Relaxed structures from a DFT study of these cases:
- a 2-atom Au cluster on bare MgO(100)
- a single Au adatom on bare MgO(100)
- a 3-atom Au cluster on bare MgO(100)
- a 4-atom Au cluster on bare MgO(100)
- a 5-atom Au cluster on bare MgO(100)
- a 6-atom Au cluster on bare MgO(100)

They can include metastable forms and reference structures, such as a clean host or a free molecule. Learned potentials proposed many of the starting structures, and made any amorphous part.

A slab (Au4Mg48O48), relaxed in r2SCAN+rVV10 with the first 32 atoms held:
100
Lattice="11.8655 0 0 0 11.8655 0 0 0 22.7" pbc="T T F"
O 1.465 1.476 2
O 4.431 1.476 2
O 7.398 1.476 2
O 10.364 1.476 2
Mg 2.948 2.96 2.04
Mg 5.915 2.96 2.04
Mg 8.881 2.96 2.04
Mg 11.847 2.96 2.04
O 1.465 4.443 2
O 4.431 4.443 2
O 7.398 4.443 2
O 10.364 4.443 2
Mg 2.948 5.926 2.04
Mg 5.915 5.926 2.04
Mg 8.881 5.926 2.04
Mg 11.847 5.926 2.04
O 1.465 7.409 2
O 4.431 7.409 2
O 7.398 7.409 2
O 10.364 7.409 2
Mg 2.948 8.892 2.04
Mg 5.915 8.892 2.04
Mg 8.881 8.892 2.04
Mg 11.847 8.892 2.04
O 1.465 10.376 2
O 4.431 10.376 2
O 7.398 10.376 2
O 10.364 10.376 2
Mg 2.948 11.859 2.04
Mg 5.915 11.859 2.04
Mg 8.881 11.859 2.04
Mg 11.847 11.859 2.04
Mg 1.462 1.473 4.116
Mg 4.43 1.477 4.125
Mg 7.398 1.476 4.119
Mg 10.365 1.476 4.12
O 2.946 2.958 4.12
O 5.909 2.964 4.126
O 8.882 2.96 4.116
O 11.848 2.958 4.118
Mg 1.466 4.442 4.125
Mg 4.425 4.437 4.103
Mg 7.398 4.441 4.127
Mg 10.368 4.439 4.117
O 2.952 5.921 4.126
O 5.92 5.931 4.139
O 8.874 5.936 4.13
O 11.847 5.925 4.119
Mg 1.465 7.409 4.12
Mg 4.429 7.409 4.127
Mg 7.402 7.414 4.093
Mg 10.366 7.411 4.126
O 2.948 8.894 4.116
O 5.925 8.886 4.129
O 8.875 8.887 4.133
O 11.846 8.893 4.119
Mg 1.464 10.376 4.12
Mg 4.428 10.38 4.117
Mg 7.399 10.377 4.126
Mg 10.367 10.379 4.119
O 2.947 11.859 4.118
O 5.914 11.858 4.119
O 8.882 11.857 4.119
O 11.847 11.859 4.117
Mg 8.882 0.001 6.206
O 1.458 1.47 6.234
O 4.429 1.472 6.235
O 7.402 1.473 6.233
O 10.363 1.477 6.235
Mg 2.916 2.927 6.21
Mg 5.936 2.933 6.231
Mg 8.884 2.954 6.204
Mg 11.843 2.957 6.205
O 1.46 4.44 6.236
O 4.385 4.397 6.221
O 7.406 4.447 6.209
O 10.372 4.434 6.231
Mg 2.922 5.948 6.232
Mg 5.908 5.92 6.231
Mg 8.928 5.884 6.218
Mg 11.852 5.925 6.207
O 1.462 7.413 6.234
O 4.436 7.418 6.208
O 10.366 7.407 6.228
Mg 2.942 8.895 6.204
Mg 5.873 8.94 6.218
Mg 8.927 8.939 6.232
Mg 11.855 8.893 6.206
O 1.465 10.375 6.234
O 4.423 10.384 6.231
O 7.396 10.377 6.229
O 10.374 10.386 6.234
Mg 2.946 11.855 6.205
Mg 5.913 11.864 6.207
Mg 11.848 11.86 6.204
O 7.405 7.417 6.279
Au 4.777 4.789 8.411
Au 7.505 7.507 8.382
Au 6.042 6.041 10.17
Au 7.851 7.838 10.877

A slab (Au4Mg48O48), relaxed in PBEsol with the first 32 atoms held:
100
Lattice="11.8655 0 0 0 11.8655 0 0 0 22.7" pbc="T T F"
O 1.465 1.476 2
O 4.431 1.476 2
O 7.398 1.476 2
O 10.364 1.476 2
Mg 2.948 2.96 2.04
Mg 5.915 2.96 2.04
Mg 8.881 2.96 2.04
Mg 11.847 2.96 2.04
O 1.465 4.443 2
O 4.431 4.443 2
O 7.398 4.443 2
O 10.364 4.443 2
Mg 2.948 5.926 2.04
Mg 5.915 5.926 2.04
Mg 8.881 5.926 2.04
Mg 11.847 5.926 2.04
O 1.465 7.409 2
O 4.431 7.409 2
O 7.398 7.409 2
O 10.364 7.409 2
Mg 2.948 8.892 2.04
Mg 5.915 8.892 2.04
Mg 8.881 8.892 2.04
Mg 11.847 8.892 2.04
O 1.465 10.376 2
O 4.431 10.376 2
O 7.398 10.376 2
O 10.364 10.376 2
Mg 2.948 11.859 2.04
Mg 5.915 11.859 2.04
Mg 8.881 11.859 2.04
Mg 11.847 11.859 2.04
O 11.859 0.006 4.15
Mg 1.459 1.486 4.103
Mg 4.448 1.493 4.123
Mg 7.397 1.489 4.138
Mg 10.357 1.48 4.145
O 2.927 2.95 4.138
O 5.922 2.967 4.126
O 8.888 2.963 4.134
Mg 1.465 4.445 4.14
Mg 4.444 4.442 4.138
Mg 7.394 4.439 4.14
Mg 10.358 4.444 4.138
O 2.945 5.93 4.129
O 5.918 5.933 4.134
O 8.883 5.928 4.132
O 11.846 5.924 4.132
Mg 1.464 7.404 4.134
Mg 4.435 7.402 4.145
Mg 7.398 7.403 4.139
Mg 10.361 7.406 4.134
O 2.96 8.904 4.15
O 8.879 8.891 4.132
O 11.846 8.891 4.128
Mg 1.455 10.366 4.133
Mg 4.44 10.369 4.103
Mg 7.4 10.376 4.14
Mg 10.359 10.375 4.134
O 5.905 11.838 4.138
O 2.94 11.851 4.14
O 8.885 11.855 4.129
O 11.855 2.949 4.15
O 5.904 8.9 4.15
O 4.43 1.475 6.15
Mg 5.959 0.039 6.245
O 7.418 1.47 6.23
Mg 2.994 3.005 6.244
O 4.425 4.463 6.23
Mg 2.95 5.923 6.232
Mg 8.885 5.93 6.234
Mg 11.845 5.928 6.231
Mg 8.883 8.89 6.231
Mg 11.839 8.884 6.225
O 1.458 10.369 6.238
Mg 2.937 11.847 6.178
Mg 8.877 11.861 6.232
O 10.364 1.475 6.272
Mg 5.916 2.961 6.339
Mg 8.866 2.958 6.256
Mg 11.813 2.991 6.253
O 1.461 4.442 6.264
O 10.362 4.45 6.272
O 7.418 4.463 6.259
Mg 5.913 5.912 6.256
O 1.458 7.404 6.267
O 4.43 7.409 6.272
O 7.405 7.407 6.272
O 10.366 7.411 6.265
Mg 2.921 8.854 6.252
Mg 5.946 8.858 6.253
O 7.397 10.372 6.264
O 10.359 10.369 6.267
Mg 11.809 11.831 6.253
O 1.407 1.488 6.402
O 4.443 10.317 6.401
Au 2.363 1.303 8.449
Au 4.258 11.273 8.449
Au 6.494 3.54 9.002
Au 4.728 1.773 9.446

A slab (Au4Mg48O48), relaxed in rev-vdW-DF2 with the first 32 atoms held:
100
Lattice="11.8655 0 0 0 11.8655 0 0 0 22.7" pbc="T T F"
O 1.465 1.476 2
O 4.431 1.476 2
O 7.398 1.476 2
O 10.364 1.476 2
Mg 2.948 2.96 2.04
Mg 5.915 2.96 2.04
Mg 8.881 2.96 2.04
Mg 11.847 2.96 2.04
O 1.465 4.443 2
O 4.431 4.443 2
O 7.398 4.443 2
O 10.364 4.443 2
Mg 2.948 5.926 2.04
Mg 5.915 5.926 2.04
Mg 8.881 5.926 2.04
Mg 11.847 5.926 2.04
O 1.465 7.409 2
O 4.431 7.409 2
O 7.398 7.409 2
O 10.364 7.409 2
Mg 2.948 8.892 2.04
Mg 5.915 8.892 2.04
Mg 8.881 8.892 2.04
Mg 11.847 8.892 2.04
O 1.465 10.376 2
O 4.431 10.376 2
O 7.398 10.376 2
O 10.364 10.376 2
Mg 2.948 11.859 2.04
Mg 5.915 11.859 2.04
Mg 8.881 11.859 2.04
Mg 11.847 11.859 2.04
Mg 1.46 1.485 4.117
Mg 4.447 1.492 4.145
O 5.921 2.966 4.139
O 8.889 2.962 4.15
O 2.945 5.93 4.148
O 5.917 5.934 4.15
O 8.884 5.929 4.148
Mg 1.464 7.404 4.15
Mg 10.361 7.407 4.15
O 11.846 8.891 4.146
Mg 4.44 10.37 4.118
Mg 10.359 10.375 4.15
O 8.885 11.856 4.148
O 11.857 0.004 4.165
Mg 7.396 1.489 4.156
Mg 10.357 1.48 4.16
O 2.929 2.951 4.153
O 11.854 2.951 4.166
Mg 1.465 4.445 4.156
Mg 4.444 4.441 4.156
Mg 7.394 4.439 4.155
Mg 10.358 4.444 4.154
O 11.847 5.924 4.151
Mg 4.434 7.402 4.16
Mg 7.399 7.403 4.154
O 2.959 8.902 4.165
O 5.906 8.899 4.165
O 8.879 8.892 4.151
Mg 1.457 10.367 4.151
Mg 7.4 10.376 4.156
O 5.906 11.839 4.153
O 2.941 11.852 4.16
O 4.43 1.475 6.191
Mg 2.94 11.85 6.222
Mg 5.955 0.036 6.278
O 7.414 1.471 6.263
O 10.363 1.475 6.303
Mg 2.991 3 6.277
Mg 8.867 2.959 6.289
Mg 11.815 2.989 6.285
O 1.463 4.44 6.296
O 10.362 4.449 6.301
O 4.426 4.459 6.263
O 7.416 4.461 6.28
Mg 2.951 5.922 6.27
Mg 5.914 5.912 6.289
Mg 8.884 5.929 6.269
Mg 11.846 5.928 6.269
O 1.459 7.404 6.297
O 4.43 7.408 6.303
O 7.404 7.407 6.301
O 10.366 7.411 6.295
Mg 2.922 8.855 6.284
Mg 5.944 8.86 6.285
Mg 8.883 8.891 6.269
Mg 11.84 8.885 6.262
O 1.461 10.371 6.271
O 7.395 10.373 6.296
O 10.359 10.37 6.297
Mg 11.81 11.833 6.284
Mg 8.877 11.862 6.27
O 1.415 1.486 6.414
Mg 5.918 2.963 6.377
O 4.441 10.325 6.414
Au 2.336 1.3 8.546
Au 4.255 11.246 8.547
Au 6.519 3.565 9.083
Au 4.736 1.78 9.555

A slab (Au4Mg48O48), relaxed in PBEsol with the first 32 atoms held:
100
Lattice="11.8655 0 0 0 11.8655 0 0 0 22.7" pbc="T T F"
O 1.465 1.476 2
O 4.431 1.476 2
O 7.398 1.476 2
O 10.364 1.476 2
Mg 2.948 2.96 2.04
Mg 5.915 2.96 2.04
Mg 8.881 2.96 2.04
Mg 11.847 2.96 2.04
O 1.465 4.443 2
O 4.431 4.443 2
O 7.398 4.443 2
O 10.364 4.443 2
Mg 2.948 5.926 2.04
Mg 5.915 5.926 2.04
Mg 8.881 5.926 2.04
Mg 11.847 5.926 2.04
O 1.465 7.409 2
O 4.431 7.409 2
O 7.398 7.409 2
O 10.364 7.409 2
Mg 2.948 8.892 2.04
Mg 5.915 8.892 2.04
Mg 8.881 8.892 2.04
Mg 11.847 8.892 2.04
O 1.465 10.376 2
O 4.431 10.376 2
O 7.398 10.376 2
O 10.364 10.376 2
Mg 2.948 11.859 2.04
Mg 5.915 11.859 2.04
Mg 8.881 11.859 2.04
Mg 11.847 11.859 2.04
Mg 1.466 1.476 4.149
Mg 4.434 1.476 4.13
Mg 7.396 1.476 4.129
Mg 10.36 1.476 4.101
O 2.948 2.954 4.144
O 5.906 2.958 4.139
O 8.898 2.958 4.137
Mg 1.468 4.447 4.135
Mg 4.433 4.443 4.14
Mg 7.394 4.448 4.131
Mg 10.364 4.445 4.139
O 2.946 5.926 4.13
O 5.913 5.928 4.128
O 8.883 5.927 4.13
O 11.848 5.924 4.133
Mg 1.466 7.409 4.134
Mg 4.432 7.409 4.132
Mg 7.397 7.409 4.134
Mg 10.363 7.409 4.132
O 2.946 8.892 4.13
O 5.914 8.89 4.128
O 8.883 8.891 4.13
O 11.848 8.894 4.133
Mg 1.468 10.372 4.135
Mg 4.433 10.375 4.14
Mg 7.394 10.37 4.131
Mg 10.364 10.373 4.139
O 2.948 11.864 4.145
O 5.906 11.86 4.139
O 8.898 11.861 4.137
O 11.839 0.004 4.153
O 11.839 2.949 4.152
O 7.431 1.476 6.166
Mg 8.83 3.008 6.243
O 7.397 4.467 6.247
Mg 2.953 5.933 6.229
Mg 5.912 5.933 6.23
Mg 8.88 5.936 6.229
Mg 11.847 5.935 6.23
Mg 2.953 8.886 6.229
Mg 5.912 8.886 6.229
Mg 8.88 8.882 6.229
Mg 11.847 8.883 6.23
O 7.397 10.351 6.247
Mg 8.831 11.811 6.243
O 1.455 1.476 6.276
O 4.378 1.476 6.325
Mg 0.017 3.001 6.253
Mg 2.939 2.982 6.25
Mg 5.943 2.99 6.265
O 4.428 4.45 6.257
O 10.365 4.441 6.263
O 1.468 4.455 6.271
O 1.464 7.409 6.266
O 4.431 7.409 6.263
O 7.398 7.409 6.263
O 10.365 7.409 6.265
O 1.468 10.363 6.271
O 4.428 10.368 6.257
O 10.365 10.377 6.263
Mg 0.017 11.818 6.253
Mg 2.939 11.836 6.25
Mg 5.943 11.828 6.265
O 10.388 1.476 6.352
Au 10.036 1.481 8.418
Au 5.395 1.477 8.462
Au 7.568 1.48 9.716
Au 9.872 1.489 10.943

A slab (Au4Mg48O48), relaxed in rev-vdW-DF2 with the first 32 atoms held:
100
Lattice="11.8655 0 0 0 11.8655 0 0 0 22.7" pbc="T T F"
O 1.465 1.476 2
O 4.431 1.476 2
O 7.398 1.476 2
O 10.364 1.476 2
Mg 2.948 2.96 2.04
Mg 5.915 2.96 2.04
Mg 8.881 2.96 2.04
Mg 11.847 2.96 2.04
O 1.465 4.443 2
O 4.431 4.443 2
O 7.398 4.443 2
O 10.364 4.443 2
Mg 2.948 5.926 2.04
Mg 5.915 5.926 2.04
Mg 8.881 5.926 2.04
Mg 11.847 5.926 2.04
O 1.465 7.409 2
O 4.431 7.409 2
O 7.398 7.409 2
O 10.364 7.409 2
Mg 2.948 8.892 2.04
Mg 5.915 8.892 2.04
Mg 8.881 8.892 2.04
Mg 11.847 8.892 2.04
O 1.465 10.376 2
O 4.431 10.376 2
O 7.398 10.376 2
O 10.364 10.376 2
Mg 2.948 11.859 2.04
Mg 5.915 11.859 2.04
Mg 8.881 11.859 2.04
Mg 11.847 11.859 2.04
Mg 4.435 1.476 4.144
Mg 7.395 1.476 4.149
Mg 10.361 1.476 4.114
Mg 1.468 4.447 4.15
Mg 7.393 4.447 4.148
O 2.946 5.926 4.148
O 5.914 5.928 4.146
O 8.882 5.926 4.148
O 11.848 5.924 4.15
Mg 4.432 7.409 4.148
Mg 10.363 7.409 4.149
O 2.946 8.892 4.148
O 5.914 8.89 4.146
O 8.882 8.892 4.148
O 11.848 8.894 4.15
Mg 1.468 10.371 4.15
Mg 7.393 10.371 4.148
O 11.839 0.004 4.169
Mg 1.468 1.476 4.163
O 11.839 2.949 4.169
O 2.946 2.956 4.158
O 5.908 2.959 4.154
O 8.898 2.957 4.154
Mg 4.433 4.443 4.157
Mg 10.364 4.446 4.155
Mg 1.466 7.409 4.151
Mg 7.396 7.409 4.151
Mg 4.433 10.376 4.157
Mg 10.364 10.373 4.155
O 2.946 11.862 4.158
O 5.908 11.859 4.154
O 8.898 11.862 4.154
O 7.43 1.476 6.203
O 1.454 1.476 6.302
O 4.383 1.476 6.333
Mg 0.017 2.999 6.284
Mg 2.94 2.979 6.282
Mg 5.938 2.984 6.305
Mg 8.833 3.004 6.275
O 4.428 4.448 6.287
O 10.365 4.439 6.292
O 1.468 4.454 6.299
O 7.397 4.462 6.281
Mg 2.953 5.932 6.267
Mg 5.912 5.931 6.268
Mg 8.879 5.935 6.268
Mg 11.847 5.935 6.268
O 1.465 7.409 6.296
O 4.431 7.409 6.294
O 7.398 7.409 6.295
O 10.365 7.409 6.296
Mg 2.953 8.886 6.267
Mg 5.912 8.887 6.268
Mg 8.879 8.884 6.268
Mg 11.847 8.884 6.268
O 1.468 10.365 6.299
O 4.428 10.37 6.288
O 7.397 10.356 6.281
O 10.365 10.38 6.292
Mg 0.017 11.819 6.284
Mg 2.94 11.839 6.282
Mg 5.938 11.835 6.305
Mg 8.834 11.814 6.275
O 10.383 1.476 6.389
Au 10.094 1.48 8.489
Au 5.388 1.478 8.575
Au 7.594 1.482 9.828
Au 9.95 1.487 11.036

A slab (Au5Mg48O48, net moment 1 μB), relaxed in r2SCAN+rVV10 with the first 32 atoms held:
101
Lattice="11.8655 0 0 0 11.8655 0 0 0 22.7" pbc="T T F"
O 1.465 1.476 2
O 4.431 1.476 2
O 7.398 1.476 2
O 10.364 1.476 2
Mg 2.948 2.96 2.04
Mg 5.915 2.96 2.04
Mg 8.881 2.96 2.04
Mg 11.847 2.96 2.04
O 1.465 4.443 2
O 4.431 4.443 2
O 7.398 4.443 2
O 10.364 4.443 2
Mg 2.948 5.926 2.04
Mg 5.915 5.926 2.04
Mg 8.881 5.926 2.04
Mg 11.847 5.926 2.04
O 1.465 7.409 2
O 4.431 7.409 2
O 7.398 7.409 2
O 10.364 7.409 2
Mg 2.948 8.892 2.04
Mg 5.915 8.892 2.04
Mg 8.881 8.892 2.04
Mg 11.847 8.892 2.04
O 1.465 10.376 2
O 4.431 10.376 2
O 7.398 10.376 2
O 10.364 10.376 2
Mg 2.948 11.859 2.04
Mg 5.915 11.859 2.04
Mg 8.881 11.859 2.04
Mg 11.847 11.859 2.04
Mg 1.47 1.472 4.121
Mg 4.437 1.474 4.123
Mg 7.392 1.472 4.112
Mg 10.361 1.468 4.119
O 2.945 2.963 4.125
O 5.915 2.957 4.121
O 8.887 2.963 4.124
O 11.847 2.972 4.136
Mg 1.469 4.444 4.103
Mg 4.434 4.443 4.125
Mg 7.393 4.444 4.118
Mg 10.362 4.441 4.105
O 2.943 5.924 4.125
O 5.912 5.932 4.113
O 8.891 5.922 4.126
O 11.844 5.915 4.142
Mg 1.468 7.413 4.124
Mg 4.434 7.414 4.118
Mg 7.394 7.414 4.12
Mg 10.36 7.414 4.124
O 2.949 8.893 4.117
O 5.915 8.895 4.118
O 8.88 8.892 4.119
O 11.846 8.889 4.119
Mg 1.466 10.375 4.119
Mg 4.432 10.376 4.12
Mg 7.397 10.377 4.124
Mg 10.362 10.376 4.121
O 2.95 11.859 4.118
O 5.914 11.857 4.119
O 8.877 11.859 4.12
O 11.85 11.857 4.115
O 1.475 1.469 6.229
O 4.436 1.471 6.236
O 7.381 1.459 6.227
O 10.369 1.463 6.201
Mg 2.986 2.932 6.217
Mg 8.841 2.929 6.21
Mg 11.853 2.886 6.221
Mg 5.915 2.97 6.232
O 1.498 4.441 6.233
O 4.432 4.446 6.235
O 7.393 4.46 6.191
Mg 5.915 5.928 6.204
Mg 2.983 5.955 6.217
Mg 8.84 5.954 6.214
Mg 11.843 5.995 6.235
O 1.471 7.419 6.228
O 4.436 7.416 6.233
O 7.391 7.418 6.233
O 10.355 7.412 6.238
Mg 2.95 8.9 6.205
Mg 5.914 8.896 6.206
Mg 8.877 8.9 6.209
Mg 11.847 8.905 6.208
O 1.465 10.376 6.233
O 4.429 10.374 6.235
O 7.397 10.376 6.238
O 10.366 10.372 6.235
Mg 5.907 11.85 6.213
Mg 11.849 11.846 6.203
Mg 2.95 11.853 6.206
Mg 8.886 11.851 6.224
O 10.367 4.455 6.278
Au 10.161 4.032 8.448
Au 1.1 4.516 8.428
Au 7.956 2.352 8.764
Au 11.749 4.406 10.678
Au 9.299 3.376 10.809

A slab (Au5Mg48O48, net moment 1 μB), relaxed in r2SCAN+rVV10 with the first 32 atoms held:
101
Lattice="11.8655 0 0 0 11.8655 0 0 0 22.7" pbc="T T F"
O 1.465 1.476 2
O 4.431 1.476 2
O 7.398 1.476 2
O 10.364 1.476 2
Mg 2.948 2.96 2.04
Mg 5.915 2.96 2.04
Mg 8.881 2.96 2.04
Mg 11.847 2.96 2.04
O 1.465 4.443 2
O 4.431 4.443 2
O 7.398 4.443 2
O 10.364 4.443 2
Mg 2.948 5.926 2.04
Mg 5.915 5.926 2.04
Mg 8.881 5.926 2.04
Mg 11.847 5.926 2.04
O 1.465 7.409 2
O 4.431 7.409 2
O 7.398 7.409 2
O 10.364 7.409 2
Mg 2.948 8.892 2.04
Mg 5.915 8.892 2.04
Mg 8.881 8.892 2.04
Mg 11.847 8.892 2.04
O 1.465 10.376 2
O 4.431 10.376 2
O 7.398 10.376 2
O 10.364 10.376 2
Mg 2.948 11.859 2.04
Mg 5.915 11.859 2.04
Mg 8.881 11.859 2.04
Mg 11.847 11.859 2.04
Mg 1.465 1.479 4.12
Mg 4.435 1.48 4.116
Mg 7.398 1.477 4.118
Mg 10.36 1.48 4.117
O 2.95 2.96 4.114
O 5.916 2.96 4.114
O 8.879 2.96 4.114
O 11.845 2.96 4.114
Mg 1.465 4.441 4.121
Mg 4.435 4.439 4.117
Mg 7.398 4.442 4.118
Mg 10.36 4.439 4.117
O 2.945 5.931 4.123
O 5.914 5.925 4.115
O 8.881 5.925 4.115
O 11.85 5.931 4.124
Mg 1.465 7.405 4.097
Mg 4.435 7.405 4.121
Mg 7.398 7.407 4.118
Mg 10.36 7.405 4.121
O 2.937 8.892 4.137
O 5.913 8.893 4.116
O 8.883 8.892 4.116
O 11.859 8.892 4.137
Mg 1.465 10.379 4.097
Mg 4.435 10.38 4.121
Mg 7.398 10.377 4.118
Mg 10.36 10.38 4.122
O 2.945 11.854 4.124
O 5.914 11.86 4.115
O 8.881 11.86 4.115
O 11.851 11.854 4.124
Mg 2.98 0.036 6.214
Mg 11.815 0.036 6.214
O 1.465 1.48 6.22
O 4.438 1.483 6.226
O 7.398 1.476 6.229
O 10.357 1.484 6.226
Mg 2.948 2.959 6.203
Mg 5.918 2.96 6.2
Mg 8.877 2.96 6.2
Mg 11.848 2.959 6.204
O 1.465 4.439 6.22
O 4.438 4.436 6.226
O 7.398 4.443 6.229
O 10.357 4.436 6.226
Mg 2.98 5.883 6.214
Mg 5.921 5.924 6.202
Mg 8.873 5.923 6.202
Mg 11.815 5.883 6.213
O 1.465 7.39 6.217
O 4.438 7.402 6.224
O 7.397 7.409 6.229
O 10.357 7.402 6.225
Mg 3.019 8.892 6.227
Mg 5.928 8.893 6.202
Mg 8.868 8.892 6.202
Mg 11.777 8.893 6.227
O 1.465 10.394 6.217
O 4.438 10.383 6.224
O 7.398 10.375 6.228
O 10.358 10.383 6.224
Mg 5.921 11.862 6.202
Mg 8.874 11.861 6.202
Au 1.469 7.439 8.405
Au 1.466 10.346 8.405
Au 1.47 8.892 10.626
Au 1.478 6.296 10.778
Au 1.466 11.489 10.779

A slab (Au5Mg48O48, net moment 1 μB), relaxed in r2SCAN+rVV10 with the first 32 atoms held:
101
Lattice="11.8655 0 0 0 11.8655 0 0 0 22.7" pbc="T T F"
O 1.465 1.476 2
O 4.431 1.476 2
O 7.398 1.476 2
O 10.364 1.476 2
Mg 2.948 2.96 2.04
Mg 5.915 2.96 2.04
Mg 8.881 2.96 2.04
Mg 11.847 2.96 2.04
O 1.465 4.443 2
O 4.431 4.443 2
O 7.398 4.443 2
O 10.364 4.443 2
Mg 2.948 5.926 2.04
Mg 5.915 5.926 2.04
Mg 8.881 5.926 2.04
Mg 11.847 5.926 2.04
O 1.465 7.409 2
O 4.431 7.409 2
O 7.398 7.409 2
O 10.364 7.409 2
Mg 2.948 8.892 2.04
Mg 5.915 8.892 2.04
Mg 8.881 8.892 2.04
Mg 11.847 8.892 2.04
O 1.465 10.376 2
O 4.431 10.376 2
O 7.398 10.376 2
O 10.364 10.376 2
Mg 2.948 11.859 2.04
Mg 5.915 11.859 2.04
Mg 8.881 11.859 2.04
Mg 11.847 11.859 2.04
Mg 1.469 1.473 4.116
Mg 4.431 1.476 4.124
Mg 7.394 1.472 4.091
Mg 10.367 1.474 4.125
O 2.948 2.96 4.117
O 5.92 2.952 4.125
O 8.881 2.96 4.136
O 11.842 2.967 4.125
Mg 1.466 4.444 4.125
Mg 4.428 4.446 4.116
Mg 7.395 4.445 4.125
Mg 10.368 4.447 4.091
O 2.946 5.927 4.116
O 5.913 5.928 4.114
O 8.888 5.92 4.126
O 11.842 5.921 4.126
Mg 1.468 7.412 4.118
Mg 4.43 7.411 4.119
Mg 7.394 7.413 4.117
Mg 10.365 7.41 4.125
O 2.948 8.892 4.115
O 5.914 8.895 4.116
O 8.881 8.892 4.117
O 11.848 8.89 4.116
Mg 1.466 10.374 4.119
Mg 4.429 10.373 4.117
Mg 7.397 10.375 4.125
Mg 10.368 10.372 4.117
O 2.951 11.858 4.116
O 5.919 11.863 4.126
O 8.874 11.864 4.126
O 11.849 11.857 4.113
O 1.472 1.469 6.228
O 4.431 1.476 6.231
O 7.374 1.452 6.235
O 10.37 1.471 6.203
Mg 0.021 2.923 6.217
Mg 2.948 2.959 6.206
Mg 5.874 2.996 6.217
Mg 8.881 2.959 6.223
O 1.465 4.442 6.231
O 7.393 4.448 6.204
O 4.424 4.45 6.228
O 10.388 4.467 6.235
Mg 2.953 5.928 6.204
Mg 5.908 5.932 6.201
Mg 0.017 5.961 6.218
Mg 8.845 5.966 6.218
O 1.471 7.415 6.231
O 4.431 7.41 6.23
O 7.391 7.417 6.228
O 10.364 7.409 6.231
Mg 2.948 8.892 6.202
Mg 5.913 8.889 6.204
Mg 8.881 8.892 6.206
Mg 11.849 8.897 6.204
O 1.465 10.375 6.23
O 4.425 10.369 6.231
O 7.398 10.376 6.231
O 10.372 10.368 6.228
Mg 5.879 11.823 6.218
Mg 8.918 11.819 6.217
Mg 2.945 11.857 6.204
Mg 11.854 11.852 6.201
Au 7.571 1.646 8.381
Au 10.193 4.269 8.381
Au 8.879 2.961 10.243
Au 7.105 1.177 10.919
Au 10.662 4.735 10.92

A slab (Au5Mg48O48, net moment 1 μB), relaxed in r2SCAN+rVV10 with the first 32 atoms held:
101
Lattice="11.8655 0 0 0 11.8655 0 0 0 22.7" pbc="T T F"
O 1.465 1.476 2
O 4.431 1.476 2
O 7.398 1.476 2
O 10.364 1.476 2
Mg 2.948 2.96 2.04
Mg 5.915 2.96 2.04
Mg 8.881 2.96 2.04
Mg 11.847 2.96 2.04
O 1.465 4.443 2
O 4.431 4.443 2
O 7.398 4.443 2
O 10.364 4.443 2
Mg 2.948 5.926 2.04
Mg 5.915 5.926 2.04
Mg 8.881 5.926 2.04
Mg 11.847 5.926 2.04
O 1.465 7.409 2
O 4.431 7.409 2
O 7.398 7.409 2
O 10.364 7.409 2
Mg 2.948 8.892 2.04
Mg 5.915 8.892 2.04
Mg 8.881 8.892 2.04
Mg 11.847 8.892 2.04
O 1.465 10.376 2
O 4.431 10.376 2
O 7.398 10.376 2
O 10.364 10.376 2
Mg 2.948 11.859 2.04
Mg 5.915 11.859 2.04
Mg 8.881 11.859 2.04
Mg 11.847 11.859 2.04
O 8.878 0.001 4.134
Mg 1.468 1.48 4.11
Mg 4.431 1.478 4.112
Mg 7.395 1.477 4.106
Mg 10.365 1.477 4.133
O 2.94 2.963 4.121
O 5.928 2.959 4.126
O 8.877 2.953 4.134
O 11.847 2.956 4.127
Mg 1.467 4.445 4.124
Mg 4.431 4.448 4.115
Mg 7.396 4.444 4.127
Mg 10.364 4.447 4.121
O 2.947 5.929 4.118
O 5.917 5.926 4.117
O 8.882 5.925 4.12
O 11.845 5.927 4.119
Mg 1.466 7.41 4.122
Mg 4.431 7.409 4.122
Mg 7.397 7.409 4.119
Mg 10.363 7.408 4.12
O 2.942 8.891 4.12
O 5.919 8.888 4.112
O 8.883 8.893 4.12
O 11.846 8.894 4.122
Mg 1.465 10.372 4.117
Mg 4.431 10.367 4.111
Mg 7.398 10.374 4.123
Mg 10.364 10.373 4.124
O 2.932 11.855 4.124
O 5.93 11.861 4.12
O 11.851 11.861 4.136
O 4.432 1.471 6.137
Mg 2.977 2.996 6.232
Mg 5.88 2.994 6.232
Mg 8.902 2.987 6.223
Mg 11.835 2.986 6.216
O 1.461 4.449 6.228
O 7.401 4.445 6.238
O 4.433 4.469 6.218
O 10.364 4.451 6.241
Mg 2.945 5.933 6.211
Mg 5.918 5.935 6.208
Mg 8.878 5.932 6.207
Mg 11.85 5.93 6.207
O 1.463 7.41 6.241
O 4.434 7.406 6.236
O 7.399 7.41 6.236
O 10.361 7.407 6.238
Mg 2.962 8.878 6.221
Mg 5.916 8.885 6.205
Mg 8.876 8.887 6.207
Mg 11.836 8.874 6.21
O 4.439 10.351 6.183
O 7.401 10.374 6.231
O 10.362 10.368 6.245
Mg 2.993 11.843 6.221
Mg 5.879 11.815 6.213
Mg 8.897 11.834 6.224
Mg 11.823 11.848 6.23
O 1.427 1.485 6.265
O 7.442 1.481 6.319
O 10.364 1.479 6.251
O 1.441 10.358 6.253
Au 6.561 1.402 8.484
Au 2.22 1.541 8.535
Au 2.368 10.7 8.721
Au 4.432 2.939 9.091
Au 4.423 0.241 9.474
